Relaxed structures: Ccce AuSn4(010) on P42/ncm AuBr(001)

2 cells of AuSn4(010) on 5 of AuBr(001), with [101] along [120]; the film is strained by +1.5% and +1.3% in the plane and −1.4% along its normal. The learned potential PET-MAD placed the film on the substrate, for up to three pairs of terminations. DFT then relaxed up to 6 Å on each side of the interface, with the rest of the substrate held and the rest of the film rigid, and the same atoms of each slab alone.

The interface (38 Au, 30 Br and 32 Sn atoms), relaxed in r2SCAN+rVV10:
100
Lattice="4.1836 8.3673 0 -8.3673 4.1836 0 0 0 43.2" pbc="T T F"
Br 0.002 2.089 7.126
Br -4.181 6.273 7.126
Br 0.002 6.273 7.126
Br -4.181 10.457 7.126
Br 0.002 10.457 7.126
Au -5.226 3.131 9.121
Au -1.042 3.131 9.121
Au -7.319 5.225 9.119
Au -3.136 5.225 9.119
Au 1.048 5.225 9.119
Au -5.226 7.314 9.121
Au -1.042 7.314 9.121
Au 3.141 7.314 9.121
Au -3.136 9.409 9.119
Au 1.048 9.409 9.119
Br -6.273 4.176 11.105
Br -2.089 4.176 11.105
Br -6.273 8.36 11.105
Br -2.089 8.36 11.105
Br 2.095 8.36 11.105
Br -4.184 2.092 13.408
Br 0 2.092 13.408
Br -4.184 6.276 13.408
Br 0 6.276 13.408
Br -4.184 10.459 13.408
Au -1.046 1.046 15.394
Au -3.138 3.138 15.394
Au 1.046 3.138 15.394
Au -5.23 5.23 15.394
Au -1.046 5.23 15.394
Au -3.138 7.321 15.394
Au 1.046 7.321 15.394
Au -5.23 9.413 15.394
Au -1.046 9.413 15.394
Au -3.138 11.505 15.394
Br -6.276 4.184 17.38
Br -2.092 4.184 17.38
Br 2.092 4.184 17.38
Br -2.092 8.367 17.38
Br 2.092 8.367 17.38
Br -0.021 2.098 19.627
Br -4.185 6.275 19.655
Br -0.002 6.258 19.664
Br 0.024 10.422 19.653
Br -4.21 10.469 19.655
Au -5.236 3.141 21.598
Au -1.061 3.134 21.621
Au -7.318 5.22 21.589
Au -3.131 5.216 21.631
Au 1.051 5.208 21.645
Au -5.24 7.33 21.634
Au -1.059 7.327 21.63
Au -3.135 9.41 21.619
Au 3.122 7.322 21.655
Au 1.053 9.39 21.658
Br -6.275 4.193 23.593
Br -2.084 4.175 23.635
Br -2.094 8.385 23.627
Br 2.083 8.347 23.67
Br -6.277 8.351 23.655
Au -7.397 4.725 26.668
Au -1.116 6.819 26.652
Sn -1.391 1.746 26.976
Sn -5.017 3.54 27.017
Sn 1.252 5.635 26.982
Sn -3.497 7.987 27.004
Sn -2.298 4.474 27.145
Sn -6.224 7.079 27.122
Sn 0.07 9.176 27.082
Sn -4.386 10.726 27.073
Sn -1.843 1.953 29.917
Sn -4.551 3.307 29.937
Sn 1.716 5.412 29.919
Sn -6.704 6.093 29.948
Sn -3.944 8.238 29.928
Sn -0.42 8.196 29.932
Sn -3.895 11.715 29.927
Sn -1.794 5.455 29.96
Au -0.065 3.68 31.43
Au -4.249 5.774 31.437
Au 2.026 7.866 31.437
Au -2.157 9.955 31.43
Sn -0.392 1.231 32.923
Sn -6.032 4.051 32.915
Sn 0.243 6.143 32.915
Sn -5.983 7.545 32.946
Sn -2.484 7.507 32.923
Sn 0.292 9.637 32.946
Sn -2.517 4.011 32.956
Sn -4.609 10.287 32.956
Sn -6.467 6.551 35.744
Sn -0.192 8.643 35.744
Sn -0.832 1.452 35.816
Sn -5.561 3.812 35.797
Sn -2.018 4.99 35.763
Sn 0.714 5.904 35.797
Sn -2.924 7.728 35.816
Sn -4.11 11.265 35.763
Au -3.198 2.631 36.114
Au -5.29 8.906 36.114

The strained slab of Ccce AuSn4(010) alone (8 Au and 32 Sn atoms), relaxed in r2SCAN+rVV10:
40
Lattice="4.1836 8.3673 0 -8.3673 4.1836 0 0 0 22.4" pbc="T T F"
Au -7.381 4.729 6.465
Au -1.106 6.821 6.465
Sn -1.382 1.732 6.774
Sn -5.013 3.543 6.777
Sn 1.262 5.635 6.776
Sn -3.474 8.007 6.774
Sn -2.287 4.464 6.887
Sn -6.201 7.086 6.889
Sn 0.075 9.178 6.889
Sn -4.378 10.74 6.887
Sn -1.839 1.964 9.701
Sn -4.543 3.318 9.703
Sn 1.732 5.409 9.703
Sn -1.787 5.451 9.721
Sn -6.689 6.101 9.722
Sn -3.931 8.239 9.701
Sn -0.414 8.193 9.723
Sn -3.879 11.727 9.721
Au -0.053 3.683 11.203
Au -4.237 5.777 11.21
Au 2.039 7.869 11.21
Au -2.145 9.959 11.203
Sn -0.379 1.235 12.697
Sn -2.504 4.015 12.73
Sn -6.02 4.055 12.688
Sn 0.256 6.146 12.688
Sn -5.971 7.548 12.72
Sn -2.471 7.51 12.697
Sn 0.305 9.64 12.72
Sn -4.596 10.29 12.73
Sn -2.006 4.993 15.537
Sn -6.455 6.555 15.518
Sn -0.179 8.646 15.518
Sn -4.097 11.269 15.537
Sn -0.82 1.456 15.59
Sn -5.549 3.815 15.571
Sn 0.727 5.907 15.571
Sn -2.912 7.731 15.59
Au -3.186 2.634 15.887
Au -5.278 8.909 15.887
